Relaxed structures from a DFT study of CO adsorbed on Rh(211)

They can include metastable forms and reference structures, such as a clean host or a free molecule. Learned potentials proposed many of the starting structures, and made any amorphous part.

A slab (CORh72), relaxed in rev-vdW-DF2 with the first 36 atoms held:
74
Lattice="10.4379 0 0 -2.0876 10.227 0 0 0 25" pbc="T T F"
Rh 9.394 0.852 6
Rh 7.307 2.557 6
Rh 5.219 4.261 6
Rh 3.131 5.966 6
Rh 1.044 7.67 6
Rh -1.044 9.375 6
Rh 3.479 0 6.778
Rh 1.392 1.704 6.778
Rh -0.696 3.409 6.778
Rh 7.654 5.114 6.778
Rh 5.567 6.818 6.778
Rh 3.479 8.523 6.778
Rh 5.915 0.852 7.556
Rh 3.827 2.557 7.556
Rh 1.74 4.261 7.556
Rh -0.348 5.966 7.556
Rh 8.002 7.67 7.556
Rh 5.915 9.375 7.556
Rh 0 0 8.334
Rh 8.35 1.704 8.334
Rh 6.263 3.409 8.334
Rh 4.175 5.114 8.334
Rh 2.088 6.818 8.334
Rh 0 8.523 8.334
Rh 2.436 0.852 9.112
Rh 0.348 2.557 9.112
Rh 8.698 4.261 9.112
Rh 6.611 5.966 9.112
Rh 4.523 7.67 9.112
Rh 2.436 9.375 9.112
Rh 6.959 0 9.89
Rh 4.871 1.704 9.89
Rh 2.783 3.409 9.89
Rh 0.696 5.114 9.89
Rh -1.392 6.818 9.89
Rh 6.959 8.523 9.89
Rh 9.385 0.842 10.657
Rh 7.296 2.543 10.657
Rh 5.207 4.249 10.654
Rh 3.122 5.954 10.657
Rh 1.034 7.656 10.654
Rh -1.055 9.362 10.657
Rh 1.373 1.686 11.404
Rh 9.728 3.387 11.404
Rh 7.636 5.088 11.393
Rh 5.55 6.798 11.393
Rh 3.463 8.502 11.393
Rh 1.371 10.204 11.393
Rh 5.913 0.85 12.175
Rh 3.817 2.555 12.17
Rh 1.74 4.262 12.193
Rh -0.347 5.955 12.17
Rh 8 7.668 12.175
Rh 5.915 9.375 12.178
Rh 0 0.001 13.041
Rh 8.351 1.705 13.041
Rh 6.254 3.407 13.034
Rh 4.174 5.118 13.027
Rh 2.092 6.817 13.027
Rh 0 8.514 13.034
Rh 2.442 0.81 13.683
Rh 8.655 4.259 13.683
Rh 6.6 5.959 13.691
Rh 4.519 7.665 13.697
Rh 2.431 9.363 13.691
Rh 0.317 2.519 13.767
Rh 4.841 1.662 14.409
Rh 9.011 6.78 14.409
Rh 6.923 8.478 14.414
Rh 4.835 10.184 14.414
Rh 2.797 3.351 14.47
Rh 0.636 5.115 14.47
C 1.033 3.397 15.538
O 0.825 3.141 16.683

A slab (CORh72), relaxed in rev-vdW-DF2 with the first 36 atoms held:
74
Lattice="10.4379 0 0 -2.0876 10.227 0 0 0 25" pbc="T T F"
Rh 9.394 0.852 6
Rh 7.307 2.557 6
Rh 5.219 4.261 6
Rh 3.131 5.966 6
Rh 1.044 7.67 6
Rh -1.044 9.375 6
Rh 3.479 0 6.778
Rh 1.392 1.704 6.778
Rh -0.696 3.409 6.778
Rh 7.654 5.114 6.778
Rh 5.567 6.818 6.778
Rh 3.479 8.523 6.778
Rh 5.915 0.852 7.556
Rh 3.827 2.557 7.556
Rh 1.74 4.261 7.556
Rh -0.348 5.966 7.556
Rh 8.002 7.67 7.556
Rh 5.915 9.375 7.556
Rh 0 0 8.334
Rh 8.35 1.704 8.334
Rh 6.263 3.409 8.334
Rh 4.175 5.114 8.334
Rh 2.088 6.818 8.334
Rh 0 8.523 8.334
Rh 2.436 0.852 9.112
Rh 0.348 2.557 9.112
Rh 8.698 4.261 9.112
Rh 6.611 5.966 9.112
Rh 4.523 7.67 9.112
Rh 2.436 9.375 9.112
Rh 6.959 0 9.89
Rh 4.871 1.704 9.89
Rh 2.783 3.409 9.89
Rh 0.696 5.114 9.89
Rh -1.392 6.818 9.89
Rh 6.959 8.523 9.89
Rh 9.382 0.837 10.662
Rh 7.294 2.542 10.654
Rh 5.207 4.248 10.657
Rh 3.121 5.952 10.657
Rh 1.032 7.655 10.654
Rh -1.056 9.36 10.662
Rh 1.376 1.685 11.391
Rh 9.721 3.388 11.396
Rh 7.631 5.093 11.399
Rh 5.55 6.797 11.401
Rh 3.464 8.496 11.399
Rh 1.376 10.202 11.396
Rh 5.924 0.843 12.186
Rh 3.825 2.556 12.177
Rh 1.739 4.259 12.177
Rh -0.358 5.973 12.186
Rh 7.993 7.675 12.191
Rh 5.921 9.366 12.191
Rh 0.003 0.004 13.035
Rh 8.354 1.703 13.036
Rh 6.262 3.402 13.036
Rh 4.175 5.114 13.043
Rh 2.081 6.816 13.036
Rh -0.002 8.525 13.036
Rh 2.428 0.846 13.692
Rh 0.344 2.548 13.692
Rh 8.691 4.249 13.694
Rh 6.606 5.941 13.698
Rh 4.5 7.661 13.698
Rh 2.425 9.365 13.694
Rh 4.832 1.663 14.41
Rh 2.748 3.366 14.418
Rh 0.663 5.067 14.41
Rh 9.023 6.764 14.419
Rh 4.822 10.193 14.419
Rh 6.931 8.488 14.5
C 6.991 8.569 16.345
O 7.042 8.634 17.499

A slab (CORh72), relaxed in rev-vdW-DF2 with the first 36 atoms held:
74
Lattice="10.4379 0 0 -2.0876 10.227 0 0 0 25" pbc="T T F"
Rh 9.394 0.852 6
Rh 7.307 2.557 6
Rh 5.219 4.261 6
Rh 3.131 5.966 6
Rh 1.044 7.67 6
Rh -1.044 9.375 6
Rh 3.479 0 6.778
Rh 1.392 1.704 6.778
Rh -0.696 3.409 6.778
Rh 7.654 5.114 6.778
Rh 5.567 6.818 6.778
Rh 3.479 8.523 6.778
Rh 5.915 0.852 7.556
Rh 3.827 2.557 7.556
Rh 1.74 4.261 7.556
Rh -0.348 5.966 7.556
Rh 8.002 7.67 7.556
Rh 5.915 9.375 7.556
Rh 0 0 8.334
Rh 8.35 1.704 8.334
Rh 6.263 3.409 8.334
Rh 4.175 5.114 8.334
Rh 2.088 6.818 8.334
Rh 0 8.523 8.334
Rh 2.436 0.852 9.112
Rh 0.348 2.557 9.112
Rh 8.698 4.261 9.112
Rh 6.611 5.966 9.112
Rh 4.523 7.67 9.112
Rh 2.436 9.375 9.112
Rh 6.959 0 9.89
Rh 4.871 1.704 9.89
Rh 2.783 3.409 9.89
Rh 0.696 5.114 9.89
Rh -1.392 6.818 9.89
Rh 6.959 8.523 9.89
Rh 9.383 0.839 10.655
Rh 7.295 2.543 10.653
Rh 5.209 4.248 10.655
Rh 3.119 5.951 10.655
Rh 1.032 7.655 10.657
Rh -1.056 9.359 10.655
Rh 1.375 1.677 11.397
Rh 9.725 3.384 11.395
Rh 7.634 5.092 11.395
Rh 5.544 6.796 11.397
Rh 3.463 8.499 11.398
Rh 1.372 10.206 11.398
Rh 5.916 0.853 12.182
Rh 3.83 2.557 12.179
Rh 1.739 4.255 12.18
Rh -0.35 5.962 12.176
Rh 7.996 7.668 12.18
Rh 5.915 9.377 12.179
Rh 8.355 1.707 13.028
Rh 6.265 3.414 13.028
Rh 4.17 5.101 13.035
Rh 2.085 6.817 13.042
Rh -0.001 8.52 13.042
Rh 8.339 10.219 13.035
Rh 2.416 0.838 13.695
Rh 0.343 2.544 13.694
Rh 8.693 4.255 13.692
Rh 6.599 5.958 13.694
Rh 4.513 7.647 13.695
Rh 2.414 9.349 13.69
Rh 2.747 3.363 14.417
Rh 0.66 5.07 14.413
Rh 9.01 6.774 14.413
Rh 6.921 8.477 14.417
Rh 4.855 1.657 14.47
Rh 4.829 10.2 14.469
C 6.303 1.324 15.827
O 6.626 1.717 16.885

A slab (CORh72), relaxed in rev-vdW-DF2 with the first 36 atoms held:
74
Lattice="10.4379 0 0 -2.0876 10.227 0 0 0 25" pbc="T T F"
Rh 9.394 0.852 6
Rh 7.307 2.557 6
Rh 5.219 4.261 6
Rh 3.131 5.966 6
Rh 1.044 7.67 6
Rh -1.044 9.375 6
Rh 3.479 0 6.778
Rh 1.392 1.704 6.778
Rh -0.696 3.409 6.778
Rh 7.654 5.114 6.778
Rh 5.567 6.818 6.778
Rh 3.479 8.523 6.778
Rh 5.915 0.852 7.556
Rh 3.827 2.557 7.556
Rh 1.74 4.261 7.556
Rh -0.348 5.966 7.556
Rh 8.002 7.67 7.556
Rh 5.915 9.375 7.556
Rh 0 0 8.334
Rh 8.35 1.704 8.334
Rh 6.263 3.409 8.334
Rh 4.175 5.114 8.334
Rh 2.088 6.818 8.334
Rh 0 8.523 8.334
Rh 2.436 0.852 9.112
Rh 0.348 2.557 9.112
Rh 8.698 4.261 9.112
Rh 6.611 5.966 9.112
Rh 4.523 7.67 9.112
Rh 2.436 9.375 9.112
Rh 6.959 0 9.89
Rh 4.871 1.704 9.89
Rh 2.783 3.409 9.89
Rh 0.696 5.114 9.89
Rh -1.392 6.818 9.89
Rh 6.959 8.523 9.89
Rh 9.381 0.837 10.655
Rh 7.295 2.542 10.657
Rh 5.207 4.246 10.655
Rh 3.12 5.953 10.655
Rh 1.033 7.657 10.653
Rh -1.054 9.361 10.655
Rh 1.368 1.683 11.397
Rh 9.725 3.385 11.398
Rh 7.635 5.093 11.398
Rh 5.55 6.791 11.397
Rh 3.462 8.498 11.395
Rh 1.371 10.205 11.395
Rh 5.912 0.849 12.176
Rh 3.821 2.555 12.18
Rh 1.74 4.264 12.179
Rh -0.347 5.967 12.182
Rh 8.005 7.671 12.179
Rh 5.914 9.368 12.18
Rh 8.348 1.703 13.042
Rh 6.262 3.406 13.042
Rh 4.164 5.106 13.036
Rh 2.093 6.821 13.028
Rh 0.002 8.528 13.028
Rh 8.345 10.214 13.036
Rh 2.424 0.845 13.694
Rh 0.338 2.534 13.695
Rh 8.678 4.236 13.69
Rh 6.591 5.951 13.695
Rh 4.519 7.658 13.694
Rh 2.43 9.368 13.691
Rh 4.835 1.661 14.413
Rh 2.746 3.364 14.417
Rh 6.922 8.477 14.417
Rh 4.836 10.183 14.413
Rh 0.654 5.088 14.469
Rh 9.03 6.772 14.469
C 0.051 6.455 15.817
O 0.384 6.862 16.867

A slab (CORh72), relaxed in rev-vdW-DF2 with the first 36 atoms held:
74
Lattice="10.4379 0 0 -2.0876 10.227 0 0 0 25" pbc="T T F"
Rh 9.394 0.852 6
Rh 7.307 2.557 6
Rh 5.219 4.261 6
Rh 3.131 5.966 6
Rh 1.044 7.67 6
Rh -1.044 9.375 6
Rh 3.479 0 6.778
Rh 1.392 1.704 6.778
Rh -0.696 3.409 6.778
Rh 7.654 5.114 6.778
Rh 5.567 6.818 6.778
Rh 3.479 8.523 6.778
Rh 5.915 0.852 7.556
Rh 3.827 2.557 7.556
Rh 1.74 4.261 7.556
Rh -0.348 5.966 7.556
Rh 8.002 7.67 7.556
Rh 5.915 9.375 7.556
Rh 0 0 8.334
Rh 8.35 1.704 8.334
Rh 6.263 3.409 8.334
Rh 4.175 5.114 8.334
Rh 2.088 6.818 8.334
Rh 0 8.523 8.334
Rh 2.436 0.852 9.112
Rh 0.348 2.557 9.112
Rh 8.698 4.261 9.112
Rh 6.611 5.966 9.112
Rh 4.523 7.67 9.112
Rh 2.436 9.375 9.112
Rh 6.959 0 9.89
Rh 4.871 1.704 9.89
Rh 2.783 3.409 9.89
Rh 0.696 5.114 9.89
Rh -1.392 6.818 9.89
Rh 6.959 8.523 9.89
Rh 7.298 2.545 10.65
Rh 1.034 7.659 10.65
Rh 9.383 0.834 10.66
Rh 5.204 4.246 10.656
Rh 3.119 5.948 10.656
Rh -1.059 9.36 10.66
Rh 1.361 1.667 11.412
Rh 9.723 3.383 11.392
Rh 7.635 5.091 11.394
Rh 5.545 6.791 11.403
Rh 3.462 8.499 11.394
Rh 1.37 10.204 11.392
Rh 5.916 0.853 12.172
Rh 3.823 2.554 12.176
Rh 1.738 4.256 12.176
Rh -0.348 5.966 12.172
Rh 8.002 7.663 12.176
Rh 5.908 9.373 12.176
Rh 8.348 1.716 13.031
Rh 6.265 3.395 13.029
Rh 4.177 5.116 13.036
Rh 2.073 6.817 13.03
Rh 0.012 8.523 13.031
Rh 0.017 0.021 13.173
Rh 2.466 0.857 13.701
Rh 0.347 2.587 13.701
Rh 8.687 4.262 13.693
Rh 6.601 5.931 13.697
Rh 4.491 7.654 13.697
Rh 2.438 9.364 13.693
Rh 4.851 1.667 14.414
Rh 2.761 3.382 14.418
Rh 0.663 5.087 14.414
Rh 9.019 6.767 14.412
Rh 6.909 8.461 14.425
Rh 4.827 10.191 14.412
C 8.093 9.909 15.143
O 0.08 0.092 16.195
